Relaxed surfaces of AlCu3 (Pm-3m)

Miller indices refer to the conventional cell with roughly a = 3.6 Å. A slab's termination, or an adsorbate's site, needn't be the most stable one. Unless it was free, the lattice is the bulk crystal's, which may come from another functional.

A (111) slab (4 Al and 12 Cu atoms), relaxed in RPBE:
16
Lattice="5.2675 0 0 2.6337 4.5618 0 0 0 20.5913" pbc="T T F"
Al 0 0 6.995
Cu 2.634 0.004 7.087
Cu 1.321 2.279 7.087
Cu 3.947 2.279 7.087
Cu 1.317 0.761 9.239
Cu 3.95 0.761 9.239
Cu 2.634 3.041 9.239
Al 5.267 3.041 9.19
Al 2.634 1.521 11.401
Cu 5.267 1.521 11.353
Cu 3.951 3.801 11.353
Cu 6.584 3.801 11.353
Cu 3.954 2.283 13.505
Cu 6.58 2.283 13.505
Cu 5.267 4.557 13.505
Al 0 0 13.597

A (111) slab with O added as an adsorbate (4 Al, 12 Cu and 1 O atoms), relaxed in RPBE with the first 8 atoms held:
17
Lattice="5.2675 0 0 2.6337 4.5618 0 0 0 20.5913" pbc="T T F"
Al 0 0 5.745
Cu 2.634 0.004 5.837
Cu 1.321 2.279 5.837
Cu 3.947 2.279 5.837
Al 5.267 3.041 7.94
Cu 1.317 0.761 7.989
Cu 3.95 0.761 7.989
Cu 2.634 3.041 7.989
Al 2.634 1.543 10.105
Cu 3.93 3.795 10.108
Cu 6.605 3.795 10.108
Cu 5.267 1.543 10.202
Cu 5.267 4.549 12.096
Cu 1.286 2.22 12.335
Cu 3.981 2.22 12.335
Al 5.267 0.06 12.389
O 2.634 3.204 13.432

A (111) slab with O added as an adsorbate (4 Al, 12 Cu and 1 O atoms), relaxed in RPBE with the first 8 atoms held:
17
Lattice="5.2675 0 0 2.6337 4.5618 0 0 0 20.5913" pbc="T T F"
Al 0 0 5.745
Cu 2.634 0.004 5.837
Cu 1.321 2.279 5.837
Cu 3.947 2.279 5.837
Al 5.267 3.041 7.94
Cu 1.317 0.761 7.989
Cu 3.95 0.761 7.989
Cu 2.634 3.041 7.989
Cu 5.267 1.516 10.116
Cu 3.948 3.807 10.113
Cu 6.587 3.807 10.113
Al 2.634 1.556 10.153
Cu 5.267 4.528 12.13
Cu 1.328 2.276 12.314
Cu 3.94 2.276 12.314
Al 2.634 4.407 12.388
O 5.267 1.263 13.426

A (111) slab with CO added as an adsorbate (4 Al, 1 C, 12 Cu and 1 O atoms), relaxed in RPBE with the first 8 atoms held:
18
Lattice="5.2675 0 0 2.6337 4.5618 0 0 0 20.5913" pbc="T T F"
Al 0 0 5.745
Cu 2.634 0.004 5.837
Cu 1.321 2.279 5.837
Cu 3.947 2.279 5.837
Al 5.267 3.041 7.94
Cu 1.317 0.761 7.989
Cu 3.95 0.761 7.989
Cu 2.634 3.041 7.989
Cu 5.267 1.537 10.087
Cu 3.965 3.793 10.087
Cu 6.57 3.793 10.087
Al 2.634 1.521 10.194
Al 5.267 0 12.183
Cu 3.951 2.281 12.361
Cu 6.582 2.281 12.36
Cu 5.267 4.56 12.361
C 5.267 3.044 13.786
O 5.268 3.042 14.964

A (111) slab with CO added as an adsorbate (4 Al, 1 C, 12 Cu and 1 O atoms), relaxed in RPBE with the first 8 atoms held:
18
Lattice="5.2675 0 0 2.6337 4.5618 0 0 0 20.5913" pbc="T T F"
Al 0 0 5.745
Cu 2.634 0.004 5.837
Cu 1.321 2.279 5.837
Cu 3.947 2.279 5.837
Al 5.267 3.041 7.94
Cu 1.317 0.761 7.989
Cu 3.95 0.761 7.989
Cu 2.634 3.041 7.989
Cu 3.963 3.794 10.047
Cu 5.277 1.535 10.114
Cu 6.577 3.786 10.114
Al 2.607 1.536 10.173
Cu 2.642 0.004 12.216
Cu 3.952 2.271 12.216
Al 2.667 4.543 12.191
Cu 1.326 2.276 12.437
C 6.302 2.444 14.281
O 6.172 2.519 15.426

A (111) slab with CO added as an adsorbate (4 Al, 1 C, 12 Cu and 1 O atoms), relaxed in RPBE with the first 8 atoms held:
18
Lattice="5.2675 0 0 2.6337 4.5618 0 0 0 20.5913" pbc="T T F"
Al 0 0 5.745
Cu 2.634 0.004 5.837
Cu 1.321 2.279 5.837
Cu 3.947 2.279 5.837
Al 5.267 3.041 7.94
Cu 1.317 0.761 7.989
Cu 3.95 0.761 7.989
Cu 2.634 3.041 7.989
Al 2.634 1.521 10.106
Cu 5.267 1.533 10.117
Cu 3.961 3.795 10.117
Cu 6.578 3.798 10.12
Al 0.007 0.004 12.218
Cu 3.97 2.292 12.336
Cu 6.573 2.291 12.332
Cu 5.27 4.547 12.332
C 2.664 1.538 13.733
O 2.645 1.527 14.912
